Relaxed structures from a DFT study of HNEtMe adsorbed on bare cubic TaN(100), distorted

They can include metastable forms and reference structures, such as a clean host or a free molecule. Learned potentials proposed many of the starting structures, and made any amorphous part.

A slab (C3H9N49Ta48), relaxed in r2SCAN+rVV10 with the first 32 atoms held:
109
Lattice="12.4087 0 0 0 12.4087 0 0 0 26" pbc="T T F"
N 0 0 5
N 3.102 0 5
N 6.204 0 5
N 9.306 0 5
Ta 1.551 1.551 5
Ta 4.653 1.551 5
Ta 7.755 1.551 5
Ta 10.858 1.551 5
N 0 3.102 5
N 3.102 3.102 5
N 6.204 3.102 5
N 9.306 3.102 5
Ta 1.551 4.653 5
Ta 4.653 4.653 5
Ta 7.755 4.653 5
Ta 10.858 4.653 5
N 0 6.204 5
N 3.102 6.204 5
N 6.204 6.204 5
N 9.306 6.204 5
Ta 1.551 7.755 5
Ta 4.653 7.755 5
Ta 7.755 7.755 5
Ta 10.858 7.755 5
N 0 9.306 5
N 3.102 9.306 5
N 6.204 9.306 5
N 9.306 9.306 5
Ta 1.551 10.858 5
Ta 4.653 10.858 5
Ta 7.755 10.858 5
Ta 10.858 10.858 5
N 4.599 1.367 7.094
N 10.842 1.382 7.145
N 1.603 1.739 7.101
N 7.768 1.712 7.143
Ta 9.443 3.109 7.114
N 1.594 4.466 7.097
N 7.753 4.479 7.144
N 4.632 4.847 7.081
N 10.852 4.825 7.144
Ta 9.161 6.192 7.116
N 4.608 7.564 7.095
N 10.839 7.584 7.143
N 1.605 7.937 7.104
N 7.774 7.925 7.129
Ta 9.449 9.314 7.114
N 1.597 10.667 7.101
N 7.759 10.679 7.148
N 4.605 11.043 7.103
N 10.859 11.028 7.146
Ta 9.166 12.394 7.113
Ta 0.15 0.001 7.191
Ta 3.324 3.119 7.174
Ta 6.049 3.107 7.215
Ta 12.321 3.101 7.228
Ta 0.15 6.206 7.188
Ta 2.896 6.196 7.167
Ta 6.288 6.191 7.248
Ta 3.321 9.303 7.162
Ta 6.056 9.301 7.195
Ta 12.325 9.303 7.229
Ta 2.882 12.407 7.161
Ta 6.291 12.4 7.226
Ta 4.775 1.45 9.209
Ta 7.63 1.423 9.241
Ta 1.425 1.63 9.221
Ta 10.984 1.665 9.242
Ta 10.979 4.534 9.241
Ta 1.411 4.567 9.217
Ta 7.646 7.644 9.237
Ta 4.791 7.673 9.218
Ta 1.422 7.841 9.221
Ta 10.985 7.87 9.24
Ta 10.985 10.739 9.244
Ta 1.433 10.777 9.221
Ta 4.777 10.937 9.225
Ta 7.629 10.97 9.246
N 9.319 3.095 9.345
Ta 4.737 4.708 9.316
Ta 7.634 4.779 9.255
N 3.057 6.207 9.34
N 9.3 12.404 9.348
N 3.12 3.09 9.363
N 9.304 6.2 9.353
N 3.138 9.303 9.361
N 9.318 9.309 9.351
N 3.066 12.405 9.365
N 6.262 3.088 9.524
N 12.376 6.205 9.541
N 6.241 9.306 9.545
N 12.377 12.407 9.544
N 0.018 3.099 9.932
N 6.23 6.231 9.931
N 0.023 9.307 9.927
N 6.186 12.404 9.942
H 3.789 7.327 11.581
N 4.614 4.577 11.674
H 5.558 2.695 11.797
H 2.595 5.158 11.823
H 3.782 2.669 11.948
H 5.492 5.054 11.888
C 4.693 3.206 12.218
C 3.528 5.319 12.374
C 3.807 6.796 12.538
H 4.775 6.972 13.013
H 3.033 7.249 13.159
H 4.781 3.222 13.308
H 3.393 4.873 13.365

A slab (C3H9N49Ta48), relaxed in r2SCAN+rVV10 with the first 32 atoms held:
109
Lattice="12.4087 0 0 0 12.4087 0 0 0 26" pbc="T T F"
N 0 0 5
N 3.102 0 5
N 6.204 0 5
N 9.306 0 5
Ta 1.551 1.551 5
Ta 4.653 1.551 5
Ta 7.755 1.551 5
Ta 10.858 1.551 5
N 0 3.102 5
N 3.102 3.102 5
N 6.204 3.102 5
N 9.306 3.102 5
Ta 1.551 4.653 5
Ta 4.653 4.653 5
Ta 7.755 4.653 5
Ta 10.858 4.653 5
N 0 6.204 5
N 3.102 6.204 5
N 6.204 6.204 5
N 9.306 6.204 5
Ta 1.551 7.755 5
Ta 4.653 7.755 5
Ta 7.755 7.755 5
Ta 10.858 7.755 5
N 0 9.306 5
N 3.102 9.306 5
N 6.204 9.306 5
N 9.306 9.306 5
Ta 1.551 10.858 5
Ta 4.653 10.858 5
Ta 7.755 10.858 5
Ta 10.858 10.858 5
N 4.595 1.373 7.099
N 10.837 1.379 7.141
N 1.604 1.742 7.105
N 7.769 1.716 7.146
Ta 9.446 3.111 7.114
N 1.588 4.463 7.088
N 7.752 4.482 7.141
N 10.857 4.825 7.143
N 4.648 4.852 7.068
Ta 9.166 6.194 7.117
N 4.618 7.56 7.101
N 10.847 7.582 7.145
N 1.611 7.931 7.109
N 7.775 7.927 7.129
Ta 9.454 9.307 7.114
N 1.601 10.666 7.102
N 7.762 10.678 7.146
N 4.6 11.043 7.103
N 10.855 11.027 7.145
Ta 9.16 12.396 7.113
Ta 0.147 0.001 7.188
Ta 2.88 0 7.16
Ta 3.322 3.129 7.178
Ta 6.051 3.107 7.222
Ta 12.319 3.099 7.225
Ta 0.154 6.206 7.194
Ta 2.905 6.19 7.168
Ta 3.322 9.298 7.157
Ta 6.06 9.303 7.196
Ta 12.329 9.302 7.229
Ta 6.287 12.402 7.223
Ta 6.298 6.196 7.26
Ta 4.781 1.444 9.215
Ta 7.63 1.421 9.243
Ta 1.427 1.638 9.223
Ta 10.984 1.667 9.239
Ta 10.983 4.536 9.243
Ta 1.423 4.585 9.209
Ta 7.649 4.771 9.248
Ta 7.653 7.65 9.231
Ta 4.782 7.702 9.22
Ta 1.429 7.846 9.226
Ta 10.989 7.874 9.243
Ta 10.988 10.743 9.243
Ta 1.436 10.778 9.221
Ta 4.779 10.932 9.225
Ta 7.63 10.968 9.245
N 9.322 3.098 9.346
Ta 4.718 4.669 9.3
N 3.061 6.214 9.348
N 9.3 12.404 9.346
N 3.12 3.073 9.373
N 9.309 6.201 9.354
N 3.141 9.311 9.367
N 9.321 9.311 9.351
N 3.069 12.403 9.358
N 12.379 0.001 9.541
N 6.265 3.083 9.538
N 12.378 6.21 9.543
N 6.244 9.306 9.558
N 6.201 6.221 9.85
N 0.019 3.102 9.927
N 0.024 9.31 9.933
N 6.189 12.399 9.95
H 2.055 4.499 11.575
N 4.701 4.595 11.649
H 5.636 4.997 11.743
H 3.797 6.47 11.794
H 5.569 2.706 11.931
H 3.797 2.735 12.058
C 4.714 3.272 12.301
C 3.792 5.535 12.358
C 2.378 5.008 12.493
H 1.681 5.822 12.689
H 2.279 4.27 13.29
H 4.793 3.369 13.389
H 4.203 5.742 13.354

A slab (C3H9N49Ta48), relaxed in r2SCAN+rVV10 with the first 32 atoms held:
109
Lattice="12.4087 0 0 0 12.4087 0 0 0 26" pbc="T T F"
N 0 0 5
N 3.102 0 5
N 6.204 0 5
N 9.306 0 5
Ta 1.551 1.551 5
Ta 4.653 1.551 5
Ta 7.755 1.551 5
Ta 10.858 1.551 5
N 0 3.102 5
N 3.102 3.102 5
N 6.204 3.102 5
N 9.306 3.102 5
Ta 1.551 4.653 5
Ta 4.653 4.653 5
Ta 7.755 4.653 5
Ta 10.858 4.653 5
N 0 6.204 5
N 3.102 6.204 5
N 6.204 6.204 5
N 9.306 6.204 5
Ta 1.551 7.755 5
Ta 4.653 7.755 5
Ta 7.755 7.755 5
Ta 10.858 7.755 5
N 0 9.306 5
N 3.102 9.306 5
N 6.204 9.306 5
N 9.306 9.306 5
Ta 1.551 10.858 5
Ta 4.653 10.858 5
Ta 7.755 10.858 5
Ta 10.858 10.858 5
Ta 9.162 0.01 7.113
N 4.602 1.365 7.102
N 10.854 1.38 7.146
N 1.601 1.742 7.102
N 7.763 1.729 7.146
Ta 9.453 3.099 7.115
N 1.609 4.474 7.107
N 7.775 4.481 7.131
N 4.617 4.847 7.099
N 10.845 4.826 7.143
Ta 9.164 6.215 7.117
N 4.644 7.556 7.07
N 10.855 7.583 7.144
N 1.593 7.94 7.097
N 7.752 7.927 7.142
Ta 9.444 9.297 7.114
N 1.604 10.667 7.101
N 7.768 10.692 7.147
N 4.596 11.038 7.096
N 10.84 11.026 7.143
Ta 0.148 0 7.189
Ta 2.881 0 7.16
Ta 6.289 0.006 7.224
Ta 3.322 3.109 7.158
Ta 6.059 3.105 7.196
Ta 12.328 3.105 7.228
Ta 0.154 6.202 7.188
Ta 2.902 6.214 7.169
Ta 3.322 9.282 7.173
Ta 6.051 9.301 7.22
Ta 12.322 9.306 7.227
Ta 6.296 6.213 7.259
Ta 7.63 1.438 9.244
Ta 4.778 1.474 9.225
Ta 1.435 1.632 9.222
Ta 10.988 1.669 9.244
Ta 10.989 4.538 9.241
Ta 1.429 4.567 9.225
Ta 4.784 4.709 9.219
Ta 7.652 4.758 9.233
Ta 7.648 7.634 9.25
Ta 1.415 7.839 9.217
Ta 10.982 7.872 9.241
Ta 10.983 10.743 9.24
Ta 1.427 10.777 9.22
Ta 4.777 10.959 9.212
Ta 7.629 10.984 9.245
N 9.3 0.003 9.346
N 3.062 6.197 9.344
Ta 4.723 7.732 9.3
N 9.321 9.311 9.347
N 3.068 0.003 9.361
N 3.141 3.099 9.367
N 9.321 3.099 9.351
N 9.31 6.207 9.354
N 3.117 9.327 9.367
N 12.377 0.001 9.543
N 12.381 6.203 9.542
N 6.265 9.321 9.537
N 6.244 3.101 9.555
N 6.186 0.006 9.945
N 0.025 3.101 9.93
N 6.203 6.187 9.861
N 0.02 9.308 9.929
N 4.673 7.855 11.641
H 5.122 9.885 11.665
H 5.643 7.574 11.807
H 4.012 5.87 11.877
H 2.771 7.101 12.125
H 3.445 9.486 12.065
C 4.485 9.201 12.237
C 3.818 6.853 12.306
H 4.001 6.814 13.381
C 4.859 9.309 13.705
H 5.877 8.948 13.877
H 4.826 10.357 14.006
H 4.182 8.759 14.357

A slab (C3H9N49Ta48), relaxed in r2SCAN+rVV10 with the first 32 atoms held:
109
Lattice="12.4087 0 0 0 12.4087 0 0 0 26" pbc="T T F"
N 0 0 5
N 3.102 0 5
N 6.204 0 5
N 9.306 0 5
Ta 1.551 1.551 5
Ta 4.653 1.551 5
Ta 7.755 1.551 5
Ta 10.858 1.551 5
N 0 3.102 5
N 3.102 3.102 5
N 6.204 3.102 5
N 9.306 3.102 5
Ta 1.551 4.653 5
Ta 4.653 4.653 5
Ta 7.755 4.653 5
Ta 10.858 4.653 5
N 0 6.204 5
N 3.102 6.204 5
N 6.204 6.204 5
N 9.306 6.204 5
Ta 1.551 7.755 5
Ta 4.653 7.755 5
Ta 7.755 7.755 5
Ta 10.858 7.755 5
N 0 9.306 5
N 3.102 9.306 5
N 6.204 9.306 5
N 9.306 9.306 5
Ta 1.551 10.858 5
Ta 4.653 10.858 5
Ta 7.755 10.858 5
Ta 10.858 10.858 5
Ta 9.166 0.018 7.132
N 4.655 1.343 7.1
N 10.866 1.376 7.138
N 1.595 1.728 7.107
N 7.748 1.723 7.109
Ta 9.454 3.083 7.117
N 1.609 4.456 7.106
N 7.775 4.487 7.135
N 4.595 4.833 7.101
N 10.835 4.818 7.147
Ta 9.161 6.219 7.115
N 4.598 7.574 7.105
N 10.861 7.576 7.143
N 1.601 7.941 7.105
Ta 3.317 9.321 7.148
Ta 9.464 9.294 7.113
N 1.605 10.677 7.107
N 7.783 10.683 7.128
N 10.845 11.025 7.142
N 4.644 11.06 7.11
Ta 2.908 0 7.155
Ta 3.316 3.078 7.157
Ta 6.064 3.099 7.215
Ta 12.328 3.103 7.231
Ta 0.145 6.195 7.194
Ta 2.883 6.199 7.156
Ta 6.286 6.211 7.223
N 7.763 7.934 7.152
Ta 6.066 9.307 7.205
Ta 12.328 9.305 7.229
Ta 0.153 12.403 7.19
Ta 6.345 0.007 7.273
Ta 1.448 1.627 9.22
Ta 4.73 1.558 9.198
Ta 11.014 1.666 9.244
Ta 10.994 4.537 9.247
Ta 1.446 4.572 9.224
Ta 4.774 4.748 9.22
Ta 7.63 4.794 9.236
Ta 4.776 7.685 9.226
Ta 7.631 7.652 9.249
Ta 1.442 7.836 9.225
Ta 10.988 7.867 9.242
Ta 10.994 10.739 9.243
Ta 1.434 10.777 9.222
Ta 4.738 10.843 9.209
Ta 7.657 10.941 9.212
Ta 7.667 1.453 9.305
N 9.303 6.21 9.348
N 3.07 12.406 9.35
N 9.331 12.395 9.338
N 3.146 3.119 9.403
N 9.326 3.1 9.351
N 3.072 6.208 9.36
N 3.139 9.292 9.394
N 9.321 9.304 9.354
N 6.243 3.128 9.525
N 12.384 6.202 9.545
N 12.394 12.406 9.541
N 6.244 9.302 9.592
N 6.111 12.386 9.698
N 0.034 3.102 9.923
N 6.183 6.21 9.937
N 0.026 9.301 9.926
H 9.011 1.767 11.54
N 8.033 1.475 11.613
H 5.346 2.052 11.841
H 8.749 11.923 11.81
H 7.448 3.462 11.884
H 7.033 12.133 12.227
C 8.025 0.169 12.299
C 7.371 2.522 12.438
C 5.923 2.222 12.754
H 5.478 3.076 13.266
H 8.3 0.274 13.354
H 5.809 1.347 13.395
H 7.937 2.639 13.37

A slab (C3H9N49Ta48), relaxed in rev-vdW-DF2 with the first 32 atoms held:
109
Lattice="12.4534 0 0 0 12.4534 0 0 0 26.0936" pbc="T T F"
N 0 0 5.018
N 3.113 0 5.018
N 6.226 0 5.018
N 9.339 0 5.018
Ta 1.557 1.557 5.018
Ta 4.67 1.557 5.018
Ta 7.783 1.557 5.018
Ta 10.897 1.557 5.018
N 0 3.113 5.018
N 3.113 3.113 5.018
N 6.226 3.113 5.018
N 9.339 3.113 5.018
Ta 1.557 4.67 5.018
Ta 4.67 4.67 5.018
Ta 7.783 4.67 5.018
Ta 10.897 4.67 5.018
N 0 6.226 5.018
N 3.113 6.226 5.018
N 6.226 6.226 5.018
N 9.339 6.226 5.018
Ta 1.557 7.783 5.018
Ta 4.67 7.783 5.018
Ta 7.783 7.783 5.018
Ta 10.897 7.783 5.018
N 0 9.339 5.018
N 3.113 9.339 5.018
N 6.226 9.339 5.018
N 9.339 9.339 5.018
Ta 1.557 10.897 5.018
Ta 4.67 10.897 5.018
Ta 7.783 10.897 5.018
Ta 10.897 10.897 5.018
N 4.634 1.38 7.144
N 1.586 1.738 7.149
N 1.576 4.485 7.133
N 4.672 4.854 7.107
N 4.648 7.599 7.144
N 1.582 10.714 7.145
N 4.637 11.078 7.149
Ta 0.131 0.001 7.229
Ta 2.92 -0.001 7.179
N 10.879 1.388 7.164
N 7.792 1.718 7.167
Ta 3.302 3.131 7.201
Ta 9.477 3.116 7.16
N 7.779 4.502 7.159
N 10.89 4.836 7.165
Ta 0.135 6.226 7.232
Ta 2.94 6.212 7.186
Ta 9.2 6.222 7.164
N 10.887 7.612 7.165
N 1.593 7.952 7.154
N 7.795 7.952 7.155
Ta 3.298 9.338 7.177
Ta 6.098 9.339 7.24
Ta 9.481 9.337 7.164
N 7.79 10.724 7.168
N 10.893 11.059 7.166
Ta 9.197 12.444 7.158
Ta 6.083 3.121 7.26
Ta 12.351 3.109 7.253
Ta 6.331 6.221 7.28
Ta 12.358 9.332 7.258
Ta 6.323 12.447 7.252
Ta 1.453 4.644 9.248
Ta 4.764 1.495 9.254
Ta 7.687 1.459 9.273
Ta 1.464 1.596 9.267
Ta 10.995 1.641 9.275
Ta 4.71 4.65 9.341
Ta 10.991 4.584 9.276
Ta 7.716 4.763 9.276
Ta 7.708 7.712 9.271
Ta 1.462 7.825 9.269
Ta 4.769 7.799 9.264
Ta 10.994 7.871 9.276
Ta 10.997 10.814 9.277
Ta 1.474 10.865 9.262
Ta 4.762 10.912 9.269
Ta 7.691 10.97 9.279
N 3.126 3.084 9.44
N 9.342 3.108 9.411
N 3.074 6.235 9.402
N 9.355 6.228 9.419
N 3.147 9.344 9.438
N 9.342 9.347 9.423
N 3.081 12.448 9.422
N 9.345 12.45 9.409
N 12.429 0 9.603
N 6.281 3.097 9.579
N 12.427 6.231 9.605
N 6.266 9.343 9.635
N 6.199 6.239 9.722
N 0.026 3.113 9.814
N 0.032 9.345 9.809
N 6.199 12.44 9.817
H 2.046 4.501 11.689
N 4.765 4.652 11.7
H 5.681 5.125 11.753
H 3.737 6.478 11.845
H 5.801 2.841 12.008
H 4.025 2.721 12.174
C 4.904 3.346 12.386
C 3.814 5.547 12.427
C 2.438 4.937 12.628
H 1.728 5.708 12.957
H 2.436 4.125 13.368
H 4.251 5.799 13.411
H 4.994 3.48 13.477

A slab (C3H9N49Ta48), relaxed in vdW-DF2 with the first 32 atoms held:
109
Lattice="12.7711 0 0 0 12.7711 0 0 0 26.7592" pbc="T T F"
N 0 0 5.146
N 3.193 0 5.146
N 6.385 0 5.146
N 9.578 0 5.146
Ta 1.596 1.596 5.146
Ta 4.789 1.596 5.146
Ta 7.981 1.596 5.146
Ta 11.175 1.596 5.146
N 0 3.193 5.146
N 3.193 3.193 5.146
N 6.385 3.193 5.146
N 9.578 3.193 5.146
Ta 1.596 4.789 5.146
Ta 4.789 4.789 5.146
Ta 7.981 4.789 5.146
Ta 11.175 4.789 5.146
N 0 6.385 5.146
N 3.193 6.385 5.146
N 6.385 6.385 5.146
N 9.578 6.385 5.146
Ta 1.596 7.981 5.146
Ta 4.789 7.981 5.146
Ta 7.981 7.981 5.146
Ta 11.175 7.981 5.146
N 0 9.578 5.146
N 3.193 9.578 5.146
N 6.385 9.578 5.146
N 9.578 9.578 5.146
Ta 1.596 11.175 5.146
Ta 4.789 11.175 5.146
Ta 7.981 11.175 5.146
Ta 11.175 11.175 5.146
N 4.729 1.401 7.317
N 1.666 1.805 7.327
Ta 9.649 3.317 7.331
N 1.646 4.621 7.315
N 4.759 4.976 7.294
Ta 9.497 6.257 7.33
N 4.728 7.778 7.325
N 8.046 8.091 7.339
N 1.662 8.184 7.329
Ta 9.661 9.707 7.329
N 1.648 11.007 7.328
N 4.737 11.343 7.326
Ta 9.504 12.641 7.332
Ta 0.184 0.033 7.402
Ta 2.951 0.015 7.375
N 11.12 1.492 7.353
N 8.031 1.691 7.356
Ta 3.44 3.2 7.396
Ta 6.198 3.177 7.438
N 7.891 4.625 7.385
N 11.259 4.951 7.377
Ta 0.182 6.418 7.405
Ta 2.962 6.396 7.386
N 11.119 7.88 7.354
Ta 6.204 9.546 7.404
Ta 3.435 9.566 7.378
N 7.897 11.004 7.383
N 11.271 11.34 7.383
Ta 12.718 3.204 7.5
Ta 6.43 6.357 7.517
Ta 12.724 9.593 7.508
Ta 6.441 12.742 7.503
Ta 4.945 1.433 9.526
Ta 7.844 1.426 9.541
Ta 1.442 1.737 9.55
Ta 11.318 1.755 9.54
Ta 1.429 4.7 9.525
Ta 4.96 7.837 9.548
Ta 7.854 7.827 9.528
Ta 1.449 8.122 9.547
Ta 11.323 8.147 9.544
Ta 1.456 11.083 9.547
N 3.19 3.196 9.607
N 9.611 3.186 9.596
Ta 11.308 4.651 9.567
Ta 4.877 4.836 9.634
Ta 7.831 4.929 9.585
N 3.174 6.391 9.591
N 9.544 6.373 9.6
N 3.203 9.588 9.587
N 9.614 9.584 9.602
Ta 11.319 11.048 9.57
Ta 4.938 11.259 9.55
Ta 7.843 11.301 9.572
N 3.184 12.764 9.588
N 9.556 12.759 9.602
N 12.741 0.025 9.79
N 6.447 3.148 9.8
N 12.728 6.411 9.786
N 6.425 9.554 9.79
N 0.008 3.207 10.3
N 6.421 6.409 10.309
N 0.019 9.595 10.295
N 6.375 12.747 10.305
N 4.84 4.745 12.078
H 2.045 5.051 12.056
H 5.786 5.127 12.165
H 5.695 2.827 12.343
H 4.006 6.67 12.308
H 3.927 2.865 12.496
C 4.851 3.393 12.73
C 3.968 5.721 12.845
C 2.517 5.271 13.02
H 1.941 6.074 13.484
H 2.424 4.381 13.644
H 4.948 3.483 13.817
H 4.42 5.879 13.831
